Relaxed crystal structures

OsAsS (P21/c), relaxed in r2SCAN:
{"group": "P2_1/c", "cell": {"a": 6.772, "b": 4.988, "c": 6.788, "beta": 119.69}, "sites": [["Os", "4e", 0.7898, -0.0026, 0.003], ["As", "4e", 0.5624, 0.2966, 0.1193], ["S", "4e", 0.0652, 0.3182, 0.1379]]}

FeAsS (Fdd2), relaxed in r2SCAN:
{"group": "Fdd2", "cell": {"a": 9.479, "b": 11.268, "c": 6.409}, "sites": [["Fe", "8a", 0, 0, 0.208], ["Fe", "8a", 0, 0, 0.7872], ["S", "16b", 0.1628, 0.0675, 0.0072], ["As", "16b", 0.1404, 0.0633, 0.4934]]}

RuAsS (Fdd2), relaxed in r2SCAN:
{"group": "Fdd2", "cell": {"a": 9.853, "b": 11.804, "c": 6.717}, "sites": [["Ru", "8a", 0, 0, 0.21], ["Ru", "8a", 0, 0, 0.7862], ["S", "16b", 0.1696, 0.065, 0.0083], ["As", "16b", 0.1415, 0.0613, 0.4953]]}

OsAsS (Fdd2), relaxed in r2SCAN:
{"group": "Fdd2", "cell": {"a": 9.901, "b": 11.819, "c": 6.743}, "sites": [["Os", "8a", 0, 0, 0.21], ["Os", "8a", 0, 0, 0.7851], ["S", "16b", 0.1691, 0.0655, 0.0083], ["As", "16b", 0.1406, 0.0616, 0.4941]]}
